Relaxed structures from a DFT study of a CuInP2S6-type monolayer of CuInP2S6

They can include metastable forms, forms that only their symmetry keeps from distorting, and reference structures, such as a clean host or a free molecule. Many lattices were held, and may come from another functional.

A free-standing sheet (1 Cu, 1 In, 2 P and 6 S atoms), relaxed in r2SCAN+rVV10 with the lattice free:
10
Lattice="5.2267 -3.0177 0 5.2267 3.0177 0 0 0 18" pbc="T T F"
S 5.163 -1.056 7.373
S 1.731 -0.925 7.373
S 3.56 1.981 7.373
P 0 0 7.891
Cu 3.484 0 9
In 6.969 0 9
P 0 0 10.109
S 3.56 -1.981 10.627
S 1.731 0.925 10.627
S 5.163 1.056 10.627

A free-standing sheet (2 Cu, 2 In, 4 P and 12 S atoms), relaxed in r2SCAN+rVV10:
20
Lattice="5.2712 -3.0433 0 10.5423 6.0866 0 0 0 18" pbc="T T F"
S 5.407 -1.079 7.204
S 14.112 2.083 7.22
S 12.162 5.018 7.17
S 8.813 -0.869 7.365
S 10.503 1.937 7.434
S 6.974 2.068 7.447
Cu 3.513 -0.011 7.558
P 15.777 3.037 7.793
P 5.308 3.049 7.976
In 12.349 3.007 8.92
In 6.971 0.025 9.08
P 5.257 -3.009 10.024
P 5.284 3.008 10.207
Cu 8.776 3.036 10.442
S 3.575 -2.056 10.553
S 1.697 0.934 10.566
S 10.654 4.155 10.635
S 8.808 0.868 10.83
S 5.29 1.09 10.78
S 12.175 1.1 10.796

A free-standing sheet (2 Cu, 2 In, 4 P and 12 S atoms), relaxed in r2SCAN+rVV10:
20
Lattice="5.2712 -3.0433 0 10.5423 6.0866 0 0 0 18" pbc="T T F"
S 5.182 -1.098 7.321
S 1.729 -0.896 7.321
S 10.454 1.945 7.321
S 3.631 1.994 7.321
S 7 2.147 7.321
S 8.902 5.037 7.321
P 0 0 7.843
P 5.271 3.043 7.843
In 7.028 0 8.754
In 12.299 3.043 8.754
P 0 0 10.072
P 5.271 3.043 10.072
Cu 3.514 0 10.361
Cu 8.785 3.043 10.361
S 6.892 -1.942 10.679
S 8.778 0.853 10.679
S 5.414 1.089 10.679
S 12.163 1.101 10.679
S 14.049 3.896 10.679
S 10.686 4.132 10.679

A free-standing sheet (1 Cu, 1 In, 2 P and 6 S atoms), relaxed in r2SCAN:
10
Lattice="5.2952 -3.0572 0 5.2952 3.0572 0 0 0 18" pbc="T T F"
S 5.238 -1.088 7.383
S 1.734 -0.935 7.383
S 3.618 2.023 7.383
P 0 0 7.893
Cu 3.53 0 9
In 7.06 0 9
P 0 0 10.107
S 3.618 -2.023 10.617
S 1.734 0.935 10.617
S 5.238 1.088 10.617

A free-standing sheet (1 Cu, 1 In, 2 P and 6 S atoms), relaxed in r2SCAN:
10
Lattice="5.2952 -3.0572 0 5.2952 3.0572 0 0 0 18" pbc="T T F"
S 5.223 -1.112 7.323
S 1.719 -0.911 7.321
S 3.646 2.023 7.322
P 0 0 7.848
In 7.06 0 8.763
P 0.001 0 10.079
Cu 3.531 0 10.39
S 6.922 -1.96 10.686
S 8.827 0.859 10.686
S 5.434 1.1 10.686

A free-standing sheet (1 Cu, 1 In, 2 P and 6 S atoms), relaxed in r2SCAN with the lattice free:
10
Lattice="5.2502 -3.0312 0 5.2502 3.0312 0 0 0 18" pbc="T T F"
S 5.19 -1.068 7.374
S 1.73 -0.929 7.374
S 3.58 1.997 7.374
P 0 0 7.891
Cu 3.5 0 9
In 7 0 9
P 0 0 10.109
S 3.58 -1.997 10.626
S 1.73 0.929 10.626
S 5.19 1.068 10.626

A free-standing sheet (1 Cu, 1 In, 2 P and 6 S atoms), relaxed in r2SCAN:
10
Lattice="5.2952 -3.0572 0 5.2952 3.0572 0 0 0 18" pbc="T T F"
S 5.204 -1.22 7.243
S 6.895 1.992 7.312
S 3.543 1.865 7.504
P 5.231 2.97 7.889
Cu 4.184 0 9
In 7.021 0 9
P 5.231 -2.97 10.111
S 3.543 -1.865 10.496
S 6.895 -1.992 10.688
S 5.204 1.22 10.757

A free-standing sheet (1 Cu, 1 In, 2 P and 6 S atoms), relaxed in r2SCAN:
10
Lattice="5.2952 -3.0572 0 5.2952 3.0572 0 0 0 18" pbc="T T F"
S 5.309 -1.141 7.315
S 1.767 -0.985 7.382
S 3.651 1.981 7.421
P 5.324 3.036 7.892
Cu 3.225 0 9
In 7.036 0 9
P 5.324 -3.036 10.108
S 3.651 -1.981 10.579
S 1.767 0.985 10.618
S 5.309 1.141 10.685

A free-standing sheet (1 Cu, 1 In, 2 P and 6 S atoms), relaxed in r2SCAN while held at one point of the path of reversal:
10
Lattice="5.2952 -3.0572 0 5.2952 3.0572 0 0 0 18" pbc="T T F"
S 5.205 -1.221 7.259
S 6.896 1.992 7.328
S 3.543 1.864 7.52
P 5.231 2.97 7.905
Cu 4.185 -0.001 9.015
In 7.021 -0.001 9.015
P 5.231 -2.97 10.127
S 3.542 -1.864 10.51
S 6.895 -1.991 10.704
S 5.204 1.222 10.773

A free-standing sheet (2 Cu, 2 In, 4 P and 12 S atoms), relaxed in r2SCAN:
20
Lattice="5.2952 -3.0572 0 10.5904 6.1143 0 0 0 18" pbc="T T F"
S 5.429 -1.082 7.21
S 14.182 2.115 7.206
S 12.211 5.053 7.172
S 8.856 -0.874 7.373
S 10.57 1.926 7.419
S 6.99 2.059 7.441
Cu 3.527 -0.009 7.533
P 15.847 3.059 7.791
P 5.335 3.053 7.974
In 12.404 3.02 8.911
In 7.004 0.023 9.089
P 5.272 -3.025 10.026
P 5.316 3.025 10.209
Cu 8.82 3.05 10.467
S 1.678 0.945 10.581
S 14.173 4.026 10.559
S 10.701 4.176 10.627
S 8.861 0.873 10.828
S 5.332 1.111 10.794
S 12.234 1.104 10.79

A free-standing sheet (2 Cu, 2 In, 4 P and 12 S atoms), relaxed in r2SCAN:
20
Lattice="5.2952 -3.0572 0 10.5904 6.1143 0 0 0 18" pbc="T T F"
S 5.224 -1.112 7.319
S 1.72 -0.911 7.319
S 10.519 1.945 7.319
S 3.646 2.023 7.319
S 7.015 2.146 7.319
S 8.942 5.08 7.319
P 0 0 7.845
P 5.295 3.057 7.845
In 7.06 0 8.759
In 12.355 3.057 8.759
P 0 0 10.076
P 5.295 3.057 10.076
Cu 3.53 0 10.386
Cu 8.825 3.057 10.386
S 6.921 -1.959 10.683
S 8.826 0.859 10.683
S 5.433 1.1 10.683
S 12.216 1.098 10.683
S 14.122 3.916 10.683
S 10.728 4.157 10.683

A free-standing sheet (1 Cu, 1 In, 2 P and 6 S atoms), relaxed in PBEsol with the lattice free:
10
Lattice="5.1953 -2.9995 0 5.1953 2.9995 0 0 0 18" pbc="T T F"
S 5.105 -1.027 7.381
S 1.754 -0.908 7.381
S 3.532 1.935 7.381
P 0 0 7.889
Cu 3.464 0 9
In 6.927 0 9
P 0 0 10.111
S 3.532 -1.935 10.619
S 1.754 0.908 10.619
S 5.105 1.027 10.619

A free-standing sheet (2 Cu, 2 In, 4 P and 12 S atoms), relaxed in PBEsol:
20
Lattice="5.238 -3.0242 0 10.476 6.0483 0 0 0 18" pbc="T T F"
S 12.097 4.969 7.146
S 5.387 -1.053 7.193
S 14.013 2.053 7.205
S 8.738 -0.866 7.359
S 10.409 1.945 7.445
Cu 3.491 -0.015 7.541
S 6.956 2.063 7.463
P 15.681 3.016 7.782
P 5.27 3.03 7.982
In 12.276 2.984 8.908
In 6.922 0.027 9.092
P 5.227 -2.994 10.018
P 5.248 2.992 10.218
S 3.547 -2.017 10.537
Cu 8.718 3.016 10.459
S 1.718 0.914 10.555
S 10.595 4.11 10.641
S 5.247 1.065 10.795
S 12.108 1.114 10.807
S 8.731 0.864 10.854

A free-standing sheet (2 Cu, 2 In, 4 P and 12 S atoms), relaxed in PBEsol:
20
Lattice="5.238 -3.0242 0 10.476 6.0483 0 0 0 18" pbc="T T F"
S 5.114 -1.072 7.322
S 1.753 -0.868 7.322
S 3.609 1.94 7.322
S 10.352 1.952 7.322
S 6.991 2.156 7.322
S 8.847 4.964 7.322
P 0 0 7.84
P 5.238 3.024 7.84
In 6.984 0 8.734
In 12.222 3.024 8.734
P 0 0 10.071
P 5.238 3.024 10.071
Cu 3.492 0 10.371
Cu 8.73 3.024 10.371
S 6.86 -1.908 10.678
S 8.698 0.847 10.678
S 5.394 1.061 10.678
S 12.098 1.116 10.678
S 13.936 3.871 10.678
S 10.632 4.085 10.678

A free-standing sheet (1 Cu, 1 In, 2 P and 6 S atoms), relaxed in LDA with the lattice free:
10
Lattice="5.1467 -2.9714 0 5.1467 2.9714 0 0 0 18" pbc="T T F"
S 5.045 -1.004 7.395
S 1.754 -0.896 7.395
S 3.494 1.9 7.395
P 0 0 7.893
Cu 3.431 0 9
In 6.862 0 9
P 0 0 10.107
S 3.494 -1.9 10.605
S 1.754 0.896 10.605
S 5.045 1.004 10.605

A free-standing sheet (2 Cu, 2 In, 4 P and 12 S atoms), relaxed in LDA:
20
Lattice="5.1836 -2.9928 0 10.3672 5.9855 0 0 0 18" pbc="T T F"
S 5.333 -1.043 7.195
S 11.982 4.901 7.156
S 8.676 4.985 7.242
S 8.642 -0.858 7.354
Cu 3.457 -0.015 7.54
S 10.269 1.954 7.476
S 6.91 2.069 7.481
P 10.335 5.966 7.792
P 10.396 0.018 7.985
In 12.149 2.954 8.921
In 6.851 0.028 9.079
P 5.184 -2.959 10.015
P 5.183 2.955 10.208
S 3.52 -1.96 10.519
S 1.741 0.892 10.524
Cu 8.626 2.987 10.46
S 10.487 4.063 10.646
S 8.621 0.856 10.844
S 5.163 1.028 10.758
S 11.981 1.104 10.805

A free-standing sheet (2 Cu, 2 In, 4 P and 12 S atoms), relaxed in LDA:
20
Lattice="5.1836 -2.9928 0 10.3672 5.9855 0 0 0 18" pbc="T T F"
S 5.03 -1.046 7.339
S 1.763 -0.84 7.339
S 3.574 1.886 7.339
S 10.213 1.947 7.339
S 6.947 2.153 7.339
S 8.758 4.879 7.339
P 0 0 7.843
P 5.184 2.993 7.843
In 6.911 0 8.72
In 12.095 2.993 8.72
P 0 0 10.064
P 5.184 2.993 10.064
Cu 3.456 0 10.37
Cu 8.639 2.993 10.37
S 6.796 -1.875 10.661
S 8.593 0.838 10.661
S 5.346 1.037 10.661
S 11.98 1.118 10.661
S 13.776 3.83 10.661
S 10.529 4.03 10.661

A free-standing sheet (2 Cu, 2 In, 4 P and 12 S atoms), loosely relaxed in r2SCAN+rVV10:
20
Lattice="5.2712 -3.0433 0 10.5423 6.0866 0 0 0 18" pbc="T T F"
S 8.727 -0.963 7.223
S 6.777 1.974 7.17
S 10.564 1.962 7.201
S 5.118 -1.103 7.44
S 13.97 2.177 7.365
S 12.131 5.113 7.449
Cu 8.671 3.033 7.564
P 10.393 -0.008 7.791
P 15.735 3.05 7.977
In 6.968 -0.038 8.923
In 12.125 3.071 9.078
P 10.416 0.035 10.023
P 15.71 3.01 10.209
Cu 3.392 -0.006 10.436
S 12.128 0.936 10.561
S 8.733 0.988 10.552
S 5.271 1.113 10.635
S 6.788 -1.944 10.8
S 13.963 3.912 10.83
S 10.444 4.133 10.777

A free-standing sheet (2 Cu, 2 In, 4 P and 12 S atoms), loosely relaxed in r2SCAN+rVV10:
20
Lattice="5.2712 -3.0433 0 10.5423 6.0866 0 0 0 18" pbc="T T F"
S 8.785 -0.856 7.189
S 6.87 2.019 7.207
S 10.692 2.035 7.238
S 5.236 -1.077 7.389
S 14.084 2.202 7.367
S 1.764 -0.896 7.558
Cu 8.775 3.061 7.604
P 10.488 0.066 7.785
P 5.28 -2.993 8.006
Cu 3.134 0.579 8.934
In 6.93 0.048 9.03
In 12.269 3.079 9.215
P 10.413 0.048 10.01
P 15.758 3.052 10.231
S 4.996 1.093 10.446
S 8.766 1.096 10.517
S 6.854 3.925 10.642
S 10.462 4.148 10.746
S 6.905 -2.012 10.752
S 14.091 4.027 10.805
